Relaxed structures from a DFT study of Cu on Zr's site in free-standing monolayer 1T-ZrS2

They can include metastable forms and reference structures, such as a clean host or a free molecule. Learned potentials proposed many of the starting structures, and made any amorphous part.

A slab (CuS72Zr35, charge +2, net moment 1 μB), relaxed in r2SCAN+rVV10:
108
Lattice="22.0701 0 0 -11.035 19.1132 0 0 0 19" pbc="T T F"
S 20.106 1.197 7.783
S 11.089 16.815 7.783
S 7.296 16.955 7.77
S 16.447 1.144 7.91
S 5.496 13.744 7.901
S 9.214 13.672 7.91
S 3.616 17.001 7.9
S 12.813 1.111 8.034
S 18.37 4.309 8.036
S 7.368 10.541 8.035
S -0.022 10.584 8.047
S 3.681 10.562 8.02
S -1.88 13.802 8.046
S 1.802 13.782 7.963
S 12.916 13.755 8.035
S -0.047 17.02 8.019
S 9.167 1.114 8.131
S 14.693 4.291 8.103
S -1.855 7.402 8.111
S 1.871 7.378 8.111
S 5.547 7.382 8.132
S -3.705 10.603 8.115
S 11.063 10.579 8.103
S -5.552 13.805 8.11
S -3.71 17.044 8.109
S 0.201 4.142 8.232
S 7.332 4.233 8.245
S 11.013 4.271 8.161
S 9.205 7.402 8.161
S 12.879 7.436 8.17
S 16.558 7.429 8.166
S 14.712 10.625 8.166
S -7.347 17.216 8.23
S 5.446 1.088 8.318
S 3.664 4.173 8.319
Cu 10.225 18.646 8.622
Zr 9.166 15.904 9.189
Zr 7.32 19.099 9.189
Zr 20.134 3.209 9.344
Zr 12.846 15.833 9.341
Zr 5.49 15.912 9.27
Zr 0.005 12.745 9.445
Zr 3.667 12.739 9.384
Zr 7.345 12.752 9.37
Zr 1.831 15.92 9.383
Zr 3.68 19.098 9.369
Zr 12.872 3.187 9.541
Zr 16.51 3.16 9.485
Zr -0.034 6.408 9.496
Zr -1.839 9.572 9.526
Zr 1.84 9.566 9.48
Zr 5.536 9.595 9.508
Zr 9.196 9.555 9.541
Zr -3.664 12.735 9.526
Zr 10.991 12.719 9.484
Zr -5.503 15.88 9.495
Zr -1.831 15.923 9.479
Zr 0.042 19.111 9.507
Zr 7.467 0.023 9.579
Zr 9.231 3.212 9.645
Zr 7.397 6.389 9.645
Zr 11.057 6.384 9.624
Zr 14.71 6.369 9.607
Zr 18.369 6.38 9.63
Zr 3.754 6.455 9.581
Zr 12.871 9.555 9.607
Zr 16.542 9.55 9.595
Zr 14.71 12.718 9.629
S 0.978 0.567 9.738
Zr 5.583 3.223 9.786
Zr 1.932 3.435 9.94
Zr -7.094 19.069 9.938
S 9.15 18.025 10.563
S 7.35 14.9 10.721
S 5.543 18.028 10.721
S 18.435 2.035 10.788
S 3.7 14.879 10.785
S 10.981 14.948 10.787
S 14.742 2.06 10.91
S -1.813 5.207 10.935
S 0.012 8.486 10.949
S -1.816 11.694 10.943
S 1.849 11.701 10.878
S 5.507 11.727 10.866
S 9.155 11.737 10.91
S -7.432 14.941 10.933
S -3.68 14.881 10.948
S 0.023 14.865 10.877
S 1.874 18.019 10.866
S 0.058 1.944 11.004
S 11.08 2.088 11.003
S 16.564 5.246 10.998
S 12.889 5.282 11.032
S -3.65 8.497 11.014
S 3.671 8.542 10.976
S 11.019 8.522 11.032
S 14.719 8.498 11.043
S 7.349 8.552 11.004
S -5.501 11.704 11.014
S 12.825 11.723 10.998
S -1.802 18.021 10.975
S -9.323 18.193 11.001
S 7.43 2.094 11.11
S 9.218 5.322 11.08
S 5.529 5.387 11.111
S 3.72 2.147 11.23
S 1.83 5.46 11.174
S -5.392 17.969 11.173

A slab (CuS72Zr35, charge +2, net moment 1 μB), relaxed in r2SCAN+rVV10:
108
Lattice="22.0701 0 0 -11.035 19.1132 0 0 0 19" pbc="T T F"
S 1.829 7.434 7.934
S 10.742 16.102 7.878
S 5.451 1.033 7.977
S 9.182 1.05 8.008
S -0.037 4.229 7.984
S 3.631 4.218 7.957
S 18.387 4.212 8.041
S 7.346 4.252 7.984
S 11.038 4.26 8.026
S -1.873 7.437 7.97
S 5.522 7.431 7.953
S 12.871 7.45 8.05
S 16.533 7.437 8.039
S 9.199 7.483 8.037
S -3.707 10.625 8.034
S -0.024 10.641 7.973
S 3.681 10.655 7.985
S -1.856 13.814 8.023
S 1.836 13.851 8.025
S 9.706 14.288 7.978
S -7.443 16.937 8.046
S -3.698 16.983 8.009
S 12.902 1.046 8.07
S 16.598 1.03 8.112
S 14.718 4.239 8.058
S 14.717 10.633 8.105
S 11.038 10.7 8.13
S 7.357 10.753 8.124
S -5.542 13.771 8.078
S 0.009 16.99 8.055
S 3.721 16.987 8.14
S 1.565 0.932 8.181
S 12.954 13.719 8.169
S 5.606 13.809 8.186
S 20.399 0.945 8.254
S 7.405 16.956 8.287
Zr 7.33 0.008 9.44
Zr 1.805 3.207 9.439
Zr 5.492 3.178 9.404
Zr 9.179 3.186 9.425
Zr 3.654 6.35 9.373
Zr -0.015 6.388 9.359
Zr 7.358 6.359 9.441
Zr 18.38 6.374 9.434
Zr 5.479 9.484 9.381
Zr -1.844 9.555 9.424
Zr 1.817 9.557 9.374
Zr -0.037 12.743 9.443
Zr 3.582 12.764 9.437
Zr -5.499 15.928 9.43
Zr -7.387 19.105 9.443
Zr 11.011 0.013 9.475
Zr -1.845 3.228 9.505
Zr 12.859 3.193 9.482
Zr 16.547 3.193 9.523
Zr 11.022 6.373 9.477
Zr 14.709 6.357 9.492
Zr -5.504 9.541 9.507
Zr 12.895 9.521 9.502
Zr 9.196 9.565 9.511
Zr -3.672 12.739 9.487
Zr -1.842 15.936 9.474
Zr 1.821 15.951 9.54
Zr 14.695 0.016 9.562
Zr 18.37 0.028 9.602
Cu -0.021 0.18 9.625
Zr -7.301 12.706 9.616
Zr 12.915 15.846 9.57
Zr 5.494 15.952 9.629
Zr 11.155 12.712 9.683
Zr 7.126 12.626 9.792
Zr 9.175 15.982 9.902
S -9.434 18.143 10.721
S 3.656 2.123 10.849
S 1.817 5.331 10.847
S 5.477 5.306 10.831
S 0.011 8.487 10.832
S 3.653 8.476 10.824
S 7.317 2.129 10.855
S 10.998 2.137 10.898
S -1.809 5.347 10.892
S 9.165 5.306 10.885
S 12.855 5.315 10.92
S 16.567 5.329 10.922
S -3.641 8.469 10.9
S 7.31 8.489 10.877
S 11.017 8.495 10.935
S 14.716 8.48 10.945
S -1.816 11.663 10.897
S 1.821 11.654 10.868
S -3.699 14.882 10.906
S -0.033 14.852 10.917
S -5.573 18.057 10.879
S -1.883 18.067 10.895
S 9.443 18.258 10.912
S 14.698 2.148 10.954
S 18.394 2.174 10.978
S 0.008 2.283 11.002
S -5.44 11.642 10.986
S 5.375 11.586 11.022
S 12.935 11.632 11.048
S 9.193 11.733 10.956
S 3.625 14.828 10.974
S -7.344 14.895 10.981
S 1.807 18.068 10.96
S 7.341 14.814 11.108
S 11.112 14.846 11.122
S 5.517 18.079 11.051

A slab (CuS72Zr35, net moment 1 μB), relaxed in r2SCAN+rVV10:
108
Lattice="22.0701 0 0 -11.035 19.1132 0 0 0 19" pbc="T T F"
S 2.057 1.109 7.602
S 3.791 4.342 7.836
S 5.629 1.066 7.924
S -0.159 4.297 7.943
S 7.406 4.27 8.04
S 1.852 7.471 8.02
S -7.396 16.856 7.988
S 9.247 1.061 8.087
S 18.299 4.241 8.121
S 11.066 4.253 8.143
S 9.217 7.447 8.145
S 16.519 7.427 8.14
S -1.899 7.453 8.07
S 5.537 7.457 8.084
S -3.7 10.618 8.102
S 0.008 10.636 8.083
S 3.702 10.648 8.124
S 14.695 10.599 8.144
S -5.527 13.77 8.092
S -1.826 13.799 8.094
S 1.873 13.818 8.147
S -3.656 16.965 8.052
S 0.04 16.988 8.125
S 12.928 1.064 8.172
S 14.731 4.234 8.209
S 12.877 7.429 8.178
S 7.373 10.636 8.183
S 11.029 10.624 8.196
S 5.555 13.842 8.218
S 12.843 13.765 8.166
S 3.743 16.991 8.213
S 16.696 1.015 8.343
S 9.188 13.846 8.291
S 10.947 16.922 8.287
S 7.425 17.097 8.397
S 20.695 1.023 8.629
Zr 1.913 3.128 8.937
Zr 3.604 0.02 9.144
Zr 5.52 3.16 9.376
Zr 0.04 6.381 9.412
Zr 9.19 3.171 9.525
Zr 20.093 3.39 9.535
Zr 3.67 6.358 9.481
Zr 7.344 6.361 9.525
Zr -1.827 9.574 9.506
Zr 1.845 9.566 9.519
Zr -3.682 12.754 9.535
Zr 0.004 12.756 9.546
Zr -5.529 15.943 9.491
Zr -1.84 15.929 9.526
Zr -3.712 19.094 9.48
Zr 14.722 -0.001 9.621
Zr 12.858 3.188 9.616
Zr 11.018 6.371 9.603
Zr 14.693 6.374 9.635
Zr -3.728 6.47 9.565
Zr -5.542 9.603 9.572
Zr 5.527 9.553 9.57
Zr 9.192 9.552 9.623
Zr 12.868 9.56 9.619
Zr 3.689 12.736 9.61
Zr -7.372 12.774 9.57
Zr 1.852 15.932 9.603
Zr -9.208 15.964 9.594
Zr -0.011 19.106 9.563
Zr 16.513 3.17 9.705
Zr 7.383 12.746 9.672
Zr 11.04 12.743 9.658
Zr 5.542 15.905 9.699
Zr 9.224 15.947 9.876
Cu 10.96 18.447 9.992
Zr 7.372 19.052 10.017
S -0.148 1.667 10.251
S 3.522 2.134 10.637
S 1.819 5.132 10.718
S -5.593 18.106 10.82
S 7.286 2.126 10.899
S 5.477 5.243 10.892
S 0.006 8.462 10.92
S -9.054 18.097 10.888
S 11.001 2.117 11.011
S 9.162 5.284 10.991
S -1.785 5.36 10.978
S 3.651 8.44 10.951
S -3.653 8.515 11.002
S 7.333 8.452 11.015
S 14.73 8.509 11.046
S -5.494 11.686 11.005
S -1.836 11.675 10.969
S 1.824 11.657 10.996
S -7.303 14.87 10.993
S -3.686 14.882 10.953
S -0.016 14.862 10.997
S -1.863 18.054 10.96
S 1.831 18.053 11.037
S 14.687 2.12 11.096
S 18.442 2.256 11.135
S 12.86 5.305 11.059
S 16.573 5.358 11.058
S 11.033 8.476 11.056
S 5.489 11.636 11.052
S 9.203 11.644 11.096
S 12.911 11.67 11.059
S 11.132 14.828 11.149
S 3.656 14.853 11.075
S 7.3 14.795 11.176
S 5.455 18.032 11.216
S 9.125 17.928 11.398

A slab (CuS72Zr35, net moment 1 μB), relaxed in r2SCAN+rVV10:
108
Lattice="22.0701 0 0 -11.035 19.1132 0 0 0 19" pbc="T T F"
S 20.075 1.113 7.605
S 16.466 1.087 7.823
S 18.358 4.292 7.818
S 7.363 16.896 7.823
S 12.821 1.066 7.946
S 0.121 4.285 7.866
S 14.694 4.262 7.936
S 1.883 7.448 7.932
S -1.862 7.459 7.916
S -0.016 10.632 7.942
S 3.696 10.613 7.942
S 1.818 13.8 7.937
S 5.526 13.764 7.921
S 3.645 16.971 7.892
S 9.132 1.053 8.043
S 3.748 4.233 7.999
S 11.011 4.247 8
S 5.549 7.426 7.98
S 9.198 7.423 8.02
S 12.868 7.44 8.009
S 16.55 7.44 7.979
S -3.705 10.645 7.999
S 7.375 10.594 7.979
S 11.051 10.62 8.04
S 14.708 10.63 8.049
S 9.23 13.735 7.975
S -1.881 13.822 8.011
S 11.187 16.798 8.047
S -0.052 16.99 7.983
S 7.336 4.224 8.061
S -5.55 13.862 8.104
S -3.758 16.99 8.105
S 12.894 13.872 8.174
S 5.343 0.98 8.269
S -7.433 17.13 8.361
Cu 10.366 18.755 8.725
S 1.267 0.965 8.852
Zr 20.199 3.173 9.064
Zr 7.388 19.097 9.13
Zr 16.547 3.153 9.313
Zr -0.026 6.413 9.298
Zr 5.52 15.922 9.314
Zr 3.694 19.097 9.321
Zr 12.872 3.172 9.392
Zr 14.722 6.359 9.412
Zr 18.39 6.37 9.394
Zr 3.741 6.46 9.414
Zr -1.846 9.576 9.392
Zr 1.834 9.581 9.359
Zr 5.545 9.598 9.415
Zr -0.009 12.76 9.395
Zr 3.677 12.751 9.367
Zr 7.376 12.764 9.409
Zr 1.832 15.931 9.37
Zr 9.221 15.935 9.352
Zr -0.002 19.105 9.43
Zr 7.331 0.005 9.514
Zr 9.199 3.183 9.47
Zr 1.929 3.417 9.451
Zr 7.376 6.365 9.475
Zr 11.047 6.369 9.451
Zr 9.203 9.559 9.455
Zr 12.876 9.55 9.481
Zr 16.541 9.562 9.454
Zr -3.694 12.741 9.481
Zr 11.045 12.746 9.497
Zr 14.682 12.753 9.525
Zr -1.856 15.938 9.476
Zr 5.531 3.154 9.556
Zr -5.538 15.916 9.618
Zr -9.21 15.98 9.856
Zr -7.393 19.019 10.059
S 0.185 1.817 10.464
S 18.503 2.105 10.629
S 9.18 18.11 10.601
S -1.802 5.188 10.692
S 5.559 18.073 10.695
S 14.761 2.105 10.785
S 16.585 5.254 10.803
S -3.646 8.455 10.844
S 0.003 8.484 10.795
S 3.66 8.519 10.846
S 1.842 11.681 10.815
S 5.495 11.688 10.839
S 3.688 14.877 10.789
S 7.321 14.878 10.799
S 1.865 18.047 10.812
S 11.066 2.117 10.872
S 9.207 5.309 10.908
S 12.896 5.283 10.859
S 1.792 5.398 10.87
S 5.502 5.368 10.908
S 7.343 8.509 10.884
S 11.031 8.476 10.904
S 14.729 8.458 10.889
S -5.489 11.637 10.924
S 12.858 11.644 10.95
S -1.815 11.664 10.863
S 9.157 11.669 10.894
S 0.025 14.859 10.853
S -1.815 18.05 10.913
S 7.386 2.136 10.963
S 3.643 2.287 11.037
S -3.638 14.841 10.962
S 10.885 14.827 10.988
S -7.294 14.766 11.076
S -5.393 18.007 11.157
S -9.056 17.863 11.395

A slab (CuS72Zr35, net moment 1 μB), relaxed in r2SCAN+rVV10:
108
Lattice="22.0701 0 0 -11.035 19.1132 0 0 0 19" pbc="T T F"
S 20.084 1.087 7.605
S 16.466 1.081 7.822
S 18.353 4.292 7.8
S 7.369 16.891 7.834
S 12.821 1.065 7.945
S 0.13 4.28 7.864
S 14.694 4.261 7.93
S 1.887 7.445 7.934
S -1.859 7.457 7.909
S -0.014 10.631 7.939
S 3.698 10.612 7.944
S 1.82 13.798 7.936
S 5.528 13.765 7.927
S 3.648 16.969 7.894
S 9.133 1.055 8.043
S 3.748 4.229 8.006
S 11.01 4.248 8
S 5.55 7.423 7.985
S 9.197 7.425 8.024
S 12.867 7.443 8.006
S 16.551 7.441 7.971
S -3.704 10.645 7.994
S 7.376 10.597 7.984
S 11.05 10.627 8.044
S 14.706 10.636 8.046
S 9.23 13.746 7.99
S -1.881 13.821 8.009
S -0.051 16.989 7.981
S 7.334 4.225 8.067
S -5.551 13.863 8.104
S 11.17 16.838 8.081
S -3.758 16.99 8.106
S 12.889 13.884 8.18
S 5.347 0.984 8.272
S -7.431 17.127 8.362
S 1.318 0.964 8.795
Cu 10.39 18.797 8.86
Zr 20.195 3.157 9.025
Zr 7.387 19.096 9.127
Zr 16.548 3.153 9.306
Zr -0.03 6.407 9.295
Zr 5.519 15.922 9.323
Zr 3.694 19.095 9.321
Zr 12.874 3.172 9.389
Zr -3.677 6.366 9.387
Zr 14.724 6.36 9.404
Zr 3.741 6.461 9.42
Zr -1.846 9.575 9.387
Zr 1.833 9.579 9.359
Zr 5.546 9.599 9.417
Zr 16.541 9.562 9.447
Zr 3.677 12.75 9.37
Zr -0.009 12.759 9.394
Zr 7.376 12.766 9.416
Zr 1.832 15.93 9.37
Zr 9.22 15.941 9.377
Zr -0.001 19.105 9.428
Zr 7.336 0.003 9.515
Zr 9.203 3.184 9.473
Zr 1.937 3.415 9.458
Zr 7.378 6.366 9.482
Zr 11.049 6.371 9.451
Zr 9.205 9.561 9.459
Zr 12.876 9.553 9.479
Zr -3.694 12.741 9.479
Zr 11.045 12.751 9.506
Zr 14.682 12.757 9.525
Zr -1.856 15.936 9.474
Zr 5.537 3.155 9.567
Zr -5.539 15.915 9.622
Zr -9.213 15.989 9.861
Zr -7.383 19.02 10.056
S 0.194 1.764 10.414
S 18.512 2.111 10.616
S -1.804 5.176 10.674
S 5.554 18.074 10.699
S 9.137 18.099 10.654
S 14.764 2.106 10.781
S 16.587 5.253 10.794
S -3.646 8.452 10.836
S 0.001 8.479 10.791
S 3.659 8.52 10.849
S 1.84 11.679 10.815
S 5.494 11.687 10.843
S 3.685 14.875 10.792
S 7.314 14.875 10.813
S 1.864 18.046 10.811
S 11.069 2.117 10.872
S 9.211 5.309 10.91
S 12.9 5.283 10.855
S 1.791 5.395 10.873
S 5.503 5.369 10.915
S 7.344 8.511 10.888
S 11.034 8.477 10.904
S 14.731 8.457 10.883
S -5.49 11.636 10.92
S -1.816 11.66 10.859
S 9.158 11.67 10.9
S 0.025 14.857 10.851
S -1.812 18.049 10.912
S 7.39 2.134 10.968
S 3.642 2.286 11.043
S 12.861 11.645 10.951
S -3.635 14.838 10.961
S 10.891 14.829 11.002
S -7.295 14.769 11.079
S -5.387 18.006 11.159
S -9.052 17.877 11.395

A slab (CuS72Zr35, net moment 3 μB), relaxed in r2SCAN+rVV10:
108
Lattice="22.0701 0 0 -11.035 19.1132 0 0 0 19" pbc="T T F"
S 5.497 1.044 8.048
S 16.571 1.046 8.045
S 3.653 4.238 8.047
S 7.349 4.243 8.027
S 11.034 4.24 8.025
S 14.718 4.244 8.027
S 18.414 4.239 8.045
S 9.19 7.436 8.026
S 12.879 7.436 8.026
S 11.034 10.624 8.029
S 9.191 13.827 8.048
S 12.878 13.827 8.048
S 1.757 1.015 8.089
S 9.19 1.044 8.051
S 12.88 1.044 8.051
S 20.313 1.017 8.085
S 0 4.254 8.063
S -1.827 7.435 8.081
S 1.827 7.435 8.082
S 5.499 7.437 8.051
S 16.569 7.437 8.051
S -3.667 10.626 8.083
S 0.001 10.621 8.097
S 3.667 10.626 8.084
S 7.345 10.632 8.053
S 14.724 10.631 8.052
S -5.51 13.814 8.083
S -1.837 13.803 8.098
S 1.838 13.803 8.099
S 5.51 13.814 8.084
S -7.352 16.985 8.065
S -3.684 16.977 8.083
S 0 16.976 8.083
S 3.683 16.977 8.083
S 7.35 16.985 8.062
S 11.037 17.079 8.085
Zr 3.598 -0.001 9.497
Zr 7.326 -0.001 9.499
Zr 11.034 0 9.5
Zr 14.742 0 9.5
Zr 18.47 0 9.493
Cu 22.066 0 9.501
Zr -1.801 3.118 9.495
Zr 1.799 3.117 9.499
Zr 5.493 3.171 9.461
Zr 9.188 3.18 9.464
Zr 12.882 3.18 9.465
Zr 16.576 3.172 9.46
Zr -3.665 6.347 9.498
Zr -0.001 6.343 9.535
Zr 3.663 6.345 9.498
Zr 7.348 6.367 9.464
Zr 11.034 6.371 9.458
Zr 14.721 6.367 9.466
Zr -1.84 9.548 9.533
Zr 1.84 9.547 9.534
Zr -5.518 9.557 9.5
Zr 5.517 9.556 9.501
Zr 9.195 9.566 9.468
Zr 12.875 9.565 9.468
Zr -3.686 12.746 9.534
Zr 0 12.742 9.544
Zr 3.687 12.746 9.536
Zr -7.371 12.766 9.5
Zr 7.371 12.767 9.503
Zr 11.035 12.769 9.462
Zr -5.542 15.941 9.538
Zr -1.847 15.933 9.533
Zr 1.847 15.933 9.535
Zr 5.542 15.942 9.539
Zr -9.235 15.995 9.5
Zr 9.236 15.996 9.496
S -0.004 2.031 10.909
S 3.682 2.126 10.933
S 7.35 2.136 10.916
S 11.034 2.138 10.916
S 14.719 2.135 10.916
S 18.387 2.126 10.93
S -1.844 5.284 10.949
S 5.524 5.298 10.916
S 9.197 5.309 10.902
S 12.872 5.309 10.902
S 16.546 5.298 10.915
S -3.689 8.481 10.948
S 3.69 8.48 10.948
S 7.368 8.486 10.918
S 11.034 8.491 10.904
S 14.702 8.487 10.918
S -5.535 11.677 10.949
S 9.209 11.679 10.919
S 12.861 11.679 10.918
S 11.034 14.86 10.933
S -9.279 18.096 10.909
S -1.846 18.069 10.948
S 1.845 18.069 10.949
S 5.54 18.069 10.949
S 9.278 18.1 10.904
S 1.843 5.283 10.95
S 0 8.487 10.971
S -1.844 11.677 10.975
S 1.845 11.677 10.975
S 5.535 11.676 10.95
S -7.381 14.875 10.951
S -3.684 14.87 10.972
S 0 14.873 10.975
S 3.685 14.87 10.973
S 7.383 14.876 10.95
S -5.539 18.068 10.951

A slab (CuS72Zr35, charge +1), relaxed in r2SCAN+rVV10:
108
Lattice="22.0701 0 0 -11.035 19.1132 0 0 0 19" pbc="T T F"
S 10.755 16.119 7.777
S 5.511 7.417 7.92
S 3.665 10.649 7.947
S 9.718 14.302 7.853
S 12.913 1.049 8.042
S 5.463 1.058 7.952
S 9.189 1.052 7.981
S 3.571 4.189 8.047
S 7.337 4.24 7.961
S 11.05 4.246 7.984
S 14.75 4.23 8.038
S -1.822 7.418 8.027
S 1.798 7.415 7.986
S 12.893 7.43 7.981
S 16.57 7.423 8.017
S 9.202 7.463 7.962
S -3.671 10.618 8.002
S -0.015 10.634 7.974
S 14.743 10.623 8.015
S 7.356 10.746 8.028
S 11.051 10.686 8.014
S 12.97 13.729 8.047
S -5.508 13.782 8
S -1.836 13.822 7.987
S 1.835 13.857 7.985
S -7.415 16.952 7.965
S -3.677 17 7.966
S 0.018 17.001 8.019
S 16.601 1.057 8.081
S 18.473 4.191 8.134
S 5.595 13.817 8.103
S 3.718 17.004 8.089
S 1.59 1.04 8.171
S 20.398 1.052 8.232
S -0.02 4.204 8.186
S 7.406 16.968 8.198
Zr 5.479 9.48 9.322
Zr 3.611 0.007 9.365
Zr 7.324 0.016 9.421
Zr 11.025 0.021 9.447
Zr 5.472 3.187 9.403
Zr 9.181 3.184 9.395
Zr 3.645 6.328 9.381
Zr 7.361 6.359 9.393
Zr 11.035 6.369 9.41
Zr 12.909 9.522 9.404
Zr -1.835 9.551 9.442
Zr 1.829 9.553 9.387
Zr 9.204 9.566 9.405
Zr -3.664 12.744 9.436
Zr -0.027 12.743 9.419
Zr 3.591 12.771 9.382
Zr -5.491 15.945 9.371
Zr -1.833 15.944 9.439
Zr 14.728 0.025 9.54
Zr 18.433 0.042 9.505
Zr 12.881 3.19 9.451
Zr 16.592 3.201 9.519
Zr -3.658 6.35 9.455
Zr -0.005 6.377 9.51
Zr 14.732 6.357 9.451
Zr -5.482 9.534 9.453
Zr -7.288 12.706 9.496
Zr 11.166 12.716 9.546
Zr -9.144 15.853 9.463
Zr 1.833 15.961 9.501
Cu -0.012 0.189 9.556
Zr 5.506 15.97 9.555
Zr 1.756 3.17 9.717
Zr 7.139 12.633 9.682
Zr -1.765 3.182 9.768
Zr 9.189 15.99 9.797
S -9.441 18.12 10.634
S 7.34 2.128 10.838
S 5.515 5.317 10.825
S 9.183 5.32 10.836
S 3.695 8.513 10.811
S 7.338 8.508 10.804
S 11.027 8.512 10.843
S 1.843 11.684 10.845
S 9.213 11.741 10.838
S -5.578 18.049 10.822
S 9.46 18.238 10.832
S 3.726 2.056 10.906
S 11.01 2.143 10.869
S 14.698 2.147 10.935
S 12.858 5.327 10.872
S 16.551 5.336 10.922
S -3.661 8.51 10.895
S 14.711 8.499 10.88
S 0.024 8.55 10.888
S 5.407 11.606 10.947
S 12.938 11.644 10.929
S -5.455 11.664 10.912
S -1.817 11.694 10.878
S 3.648 14.836 10.917
S -7.35 14.888 10.885
S -3.699 14.888 10.856
S -0.021 14.866 10.883
S -1.872 18.069 10.864
S 1.819 18.07 10.926
S 18.351 2.103 11.029
S -1.851 5.423 11.004
S 1.885 5.415 10.959
S 7.365 14.813 11.011
S 11.121 14.832 11.006
S 5.544 18.071 10.985
S 0.023 2.32 11.223

A slab (CuS72Zr35, charge +1), relaxed in r2SCAN+rVV10:
108
Lattice="22.0701 0 0 -11.035 19.1132 0 0 0 19" pbc="T T F"
S 1.933 1.053 7.517
S 5.635 1.082 7.738
S 3.753 4.305 7.692
S -0.161 4.241 7.809
S 1.864 7.461 7.825
S -7.399 16.845 7.789
S 9.257 1.065 7.937
S 7.4 4.264 7.889
S -1.909 7.435 7.888
S 5.54 7.451 7.916
S -3.712 10.606 7.91
S 0.012 10.636 7.883
S 3.714 10.658 7.948
S -5.54 13.752 7.898
S -1.821 13.802 7.899
S -3.644 16.971 7.858
S 11.078 4.247 8.011
S 18.304 4.228 8.014
S 12.882 7.423 8.041
S 16.507 7.415 7.986
S 9.223 7.451 7.994
S 14.685 10.598 7.982
S 7.385 10.663 8.033
S 1.889 13.833 7.991
S 12.823 13.756 8.008
S 0.059 16.997 7.978
S 12.943 1.057 8.076
S 14.748 4.214 8.107
S 11.03 10.649 8.064
S 5.565 13.888 8.121
S 3.774 16.993 8.146
S 9.206 13.955 8.245
S 10.917 16.958 8.231
S 16.721 0.975 8.344
S 7.446 17.106 8.452
S 20.664 0.928 8.777
Zr 3.672 -0.002 8.943
Zr 1.923 3.161 8.862
Cu -10.515 18.91 9.085
Zr 5.538 3.162 9.235
Zr 0.047 6.414 9.201
Zr 3.685 6.376 9.313
Zr -1.828 9.579 9.3
Zr 1.85 9.578 9.318
Zr -3.67 12.748 9.329
Zr -5.506 15.922 9.266
Zr -1.829 15.923 9.342
Zr -3.687 19.091 9.297
Zr 9.199 3.174 9.378
Zr -1.959 3.453 9.42
Zr 7.353 6.366 9.367
Zr -3.745 6.483 9.415
Zr -5.543 9.597 9.404
Zr 5.533 9.563 9.398
Zr -7.36 12.744 9.411
Zr 0.01 12.755 9.352
Zr 12.894 15.886 9.409
Zr -0.004 19.102 9.436
Zr 12.858 3.185 9.509
Zr 11.022 6.372 9.461
Zr 14.689 6.37 9.511
Zr 9.197 9.554 9.473
Zr 12.863 9.558 9.474
Zr 3.692 12.736 9.458
Zr 7.388 12.759 9.528
Zr 1.847 15.929 9.477
Zr 16.508 3.158 9.63
Zr 11.025 12.747 9.558
Zr 3.678 19.106 9.558
Zr 5.52 15.898 9.686
Zr 9.198 15.983 10.005
Zr 7.328 18.989 10.13
S -0.186 1.641 10.343
S 3.536 2.094 10.486
S 1.811 5.149 10.557
S -9.103 18.127 10.613
S -5.608 18.091 10.619
S 7.28 2.107 10.74
S 5.47 5.244 10.728
S 0.008 8.457 10.718
S 9.153 5.285 10.84
S -1.771 5.399 10.829
S 3.643 8.444 10.769
S -3.642 8.534 10.828
S 1.809 11.64 10.815
S -5.481 11.693 10.825
S -1.837 11.669 10.768
S -0.041 14.841 10.83
S -7.283 14.882 10.811
S -3.693 14.875 10.752
S -1.89 18.039 10.794
S 10.983 2.115 10.882
S 12.853 5.315 10.933
S 16.583 5.382 10.936
S 7.326 8.455 10.851
S 11.03 8.481 10.91
S 14.738 8.521 10.896
S 5.488 11.626 10.895
S 12.933 11.671 10.914
S 1.788 18.035 10.933
S 14.672 2.134 11.016
S 18.484 2.296 11.034
S 9.2 11.641 10.963
S 3.609 14.81 10.976
S 7.277 14.743 11.143
S 11.214 14.825 11.057
S 5.352 17.986 11.229
S 9.038 17.902 11.483
